Tetragonal Rb5Cl4I from first principles

This crystal was derived from Cs5Cl4I (P4/mmm; itself a randomly generated crystal) by replacing Cs by Rb.

Quantum ESPRESSO relaxed the cell in PBE, with GBRV 1.5 ultrasoft PBE pseudopotentials, cutoffs of 45 Ry for the orbitals and 360 Ry for the density, and Gaussian smearing of 0.02 eV. That geometry also served for G0W0@PBE (VASP). A copy was also relaxed with the machine-learned potential PET-MAD-S 1.6.

Computing times, on virtual CPUs of a shared server
Method | k-points | One run
PBE (Quantum ESPRESSO) | 2×2×5 | 2.4 min on 2 CPUs
r2SCAN (VASP) | 2×2×5 | not given
PBE0@PBE (GPAW) | 1×1×3 | not given
G0W0@PBE (VASP) | 1×1×3 | not given
PET-MAD-S 1.6 | n/a | under 1 s on 1 CPU
One run is the wall time to compute the 10-atom cell from scratch, at fixed geometry with those k-points, plus any analysis of its bands, orbitals and charges, which differs between methods.

A machine-learned potential finds that this structure, once disturbed, distorts and gains at least 48 meV per atom. The G0W0@PBE gap is rough, as its k-mesh is coarse. Spin-orbit coupling is left out of the properties listed below, though the crystal holds I. The formation energy's elemental references include the I2 molecule.

The crystal is tetragonal (P4/mmm). Its primitive cell in extended XYZ format, in Å:
10
Lattice="9.7127 0 0 0 9.7127 0 0 0 4.218" pbc="T T T"
Cl 6.75 0 0
Cl 2.963 0 0
Cl 0 2.963 0
Cl 0 6.75 0
I 4.856 4.856 0
Rb 0 0 2.109
Rb 4.856 1.731 2.109
Rb 1.731 4.856 2.109
Rb 7.981 4.856 2.109
Rb 4.856 7.981 2.109

At 0 K, PBE finds it unstable, with imaginary vibration at the zone centre (down to 29i cm⁻¹).

Band gap (eV): PBE gives 3.85, G0W0@PBE gives 6.23
Formation energy (eV/atom): PBE gives −1.786, PET-MAD-S 1.6 gives −2.043
Volume per atom (Å³): PBE gives 39.79, PET-MAD-S 1.6 gives 37.94
Bulk modulus (GPa): PBE gives 11, PET-MAD-S 1.6 gives 13
Shear modulus (GPa): PBE gives 5, PET-MAD-S 1.6 gives 7

In PBE the gap is direct; the valence edge is mainly I p; the conduction edge is mainly Rb s.